Relaxed point defects in In2GeTe6 (C2/c)

Each is one defect in a periodic cell, named by the atoms that it adds and removes. Nearby atoms may have rearranged, and its site needn't be the most stable one. Unless it was free, the lattice is the bulk crystal's, which may come from another functional.

One interstitial Ni atom (Ge6In12NiTe36, charge +1, atomic moments summing to 0.7 μB), loosely relaxed in r2SCAN+rVV10:
55
Lattice="10.4219 0 7.1028 0 13.7007 0 -11.2435 6.8504 6.5709" pbc="T T T"
Te 0.543 12.839 0.983
Te 1.28 3.511 1.346
Ni -0.818 7.218 1.393
Ge -0.947 4.926 1.613
Te -3.208 3.676 2.236
Te -2.988 8.284 2.2
Te -2.703 12.926 2.597
Te 3.737 0.78 3.111
In 1.006 1.269 3.099
Te 0.257 7.099 3.595
In 2.148 5.081 3.692
In -5.23 12.075 3.657
Te -1.462 14.624 4.432
Te 5.812 7.834 4.618
Ge -2.731 8.808 4.739
Te -0.6 10.292 4.895
Te 6.336 3.27 4.973
Ge 4.098 1.98 5.37
Te -5.1 9.784 5.355
Te 1.836 3.242 5.773
Te -4.883 14.415 5.888
Te -5.525 6.291 6.214
Te 2.551 7.603 6.16
Te 8.839 6.028 6.344
In -8.167 19.154 6.334
Te -2.211 6.818 6.379
Te 1.718 12.972 6.471
In -1.005 12.421 6.681
Te -9.833 14.063 6.777
In 6.265 5.2 6.993
In 0.009 8.296 7.306
In -7.27 15.273 7.283
In 7.231 1.408 7.522
Te 4.566 14.343 7.535
Te -3.579 12.835 7.766
Te -2.801 17.288 8.049
Te 3.798 5.992 8.067
Te 4.434 10.45 8.244
Ge -5.009 18.665 8.385
Ge 2.101 11.623 8.649
Te -7.34 17.531 8.94
Te -0.207 10.446 9.119
Te -6.635 13.051 9.312
Te 0.51 6.057 9.42
Te -0.25 14.581 9.572
In -2.996 15.095 9.846
In 4.439 8.189 9.966
Te -4.473 20.15 10.428
In -1.969 19.018 10.58
Te 2.546 12.92 10.841
Te 1.826 7.675 11.268
Te 2.45 16.889 11.742
Ge 0.133 15.691 11.865
Te -2.102 16.907 12.441
Te -1.537 7.64 12.811

One interstitial Ni atom (Ge6In12NiTe36, charge +3, atomic moments summing to 0.8 μB), loosely relaxed in r2SCAN+rVV10:
55
Lattice="10.4219 0 7.1028 0 13.7007 0 -11.2435 6.8504 6.5709" pbc="T T T"
Te 0.556 12.852 0.782
Te 0.983 8.199 0.982
Te 1.232 3.587 1.402
Ge -1.109 4.698 1.552
Ni -1.095 6.993 1.874
Te -3.374 3.447 2.095
Te -3.046 8.398 2.456
Te -2.634 12.737 2.696
In 1.104 1.122 2.881
In -5.292 12.135 3.806
In 2.2 5.079 3.923
Te -0.507 5.946 4.072
Te -1.311 14.562 4.374
Te 5.772 7.992 4.467
Te 6.528 3.426 4.663
Ge 4.471 1.889 4.95
Ge -2.701 8.997 4.94
Te -0.412 10.222 4.971
Te -5.245 5.558 5.35
Te -5.059 9.899 5.615
Te 2.288 3.039 5.829
Te -4.83 14.572 5.849
Te 8.618 10.457 5.874
In -7.986 19.311 6.218
Te 2.62 7.578 6.262
Te 5.12 13.509 6.381
Te -2.108 6.868 6.481
Te 8.691 6.306 6.595
In -0.915 12.447 6.651
In 6.192 5.112 6.853
Te 1.664 13.394 6.993
In -7.372 15.44 7.107
In 0.194 8.297 7.522
Te -3.592 12.836 7.641
In 7.22 14.712 7.727
Ge -4.714 18.632 7.808
Te -2.5 17.272 8.056
Te 3.863 6.007 8.177
Te 4.307 10.485 8.447
Te -7.028 17.82 8.736
Te -3.945 7.212 8.988
Ge 2.014 11.711 8.953
Te -7.362 7.982 9.107
Te -0.313 10.486 9.209
Te -6.872 13.276 9.202
Te 0.537 6.086 9.637
In -3.087 14.967 9.591
Te -0.409 14.494 10.142
In 4.492 8.205 10.19
In -2.115 19.442 10.685
Te 2.463 12.797 11.255
Te 1.842 7.849 11.374
Te 2.067 16.934 11.784
Ge -0.349 15.971 12.267
Te -1.574 7.844 12.818

One interstitial Ni atom (Ge6In12NiTe36, charge -4), loosely relaxed in r2SCAN+rVV10:
55
Lattice="10.4219 0 7.1028 0 13.7007 0 -11.2435 6.8504 6.5709" pbc="T T T"
Te 1.591 3.645 1.28
Te 0.882 11.82 1.507
Ge -0.844 4.885 1.7
Ni -0.937 13.399 1.739
Te -2.921 11.953 1.821
Te -3.103 3.697 2.083
Te -3.626 7.532 2.961
Te 3.528 0.611 3.247
In 1.186 2.014 3.622
In -5.172 11.958 3.559
Te -1.416 14.803 3.742
Te -0.727 5.982 4.041
Te 5.833 7.606 4.175
Te -1.088 10.3 4.387
In 1.986 5.897 4.588
Te 6.314 3.399 4.676
Ge -3.262 8.903 5.113
Ge 4.198 1.905 5.446
Te -5.491 10.088 5.64
Te -4.597 14.359 5.604
In -0.915 12.824 5.728
Te 2.565 8.262 5.847
Te 1.937 3.367 5.997
In 6.322 5.824 6.298
Te -5.538 6.321 6.396
Te 1.798 12.954 6.388
In -8.218 19.222 6.366
Te 9.103 6.117 6.565
In 0.027 8.934 6.657
In -6.965 15.498 6.66
Te 9.952 1.057 6.784
In 7.383 2.088 6.938
Te -9.464 14.31 7.018
Te -2.31 7.47 7.096
Te 5.21 14.108 7.42
Te -3.056 12.988 7.535
Te -2.65 17.296 7.976
Te 4.234 5.329 8.075
Te 4.217 10.328 8.258
Ge -4.833 18.598 8.443
Ge 1.976 11.698 8.642
Te -6.998 17.192 8.876
Te -0.234 10.431 9.011
Te -7.58 12.119 9.001
Te 0.23 5.971 9.516
In 4.087 7.769 9.469
Te -0.392 14.465 9.875
In -2.922 15.628 10.217
Te 2.623 12.976 10.787
Te -4.628 19.728 10.785
Te 1.831 7.607 11.196
In -1.886 19.626 11.341
Te 2.48 17.072 11.528
Ge 0.246 15.725 12.046
Te -2.014 17.047 12.606
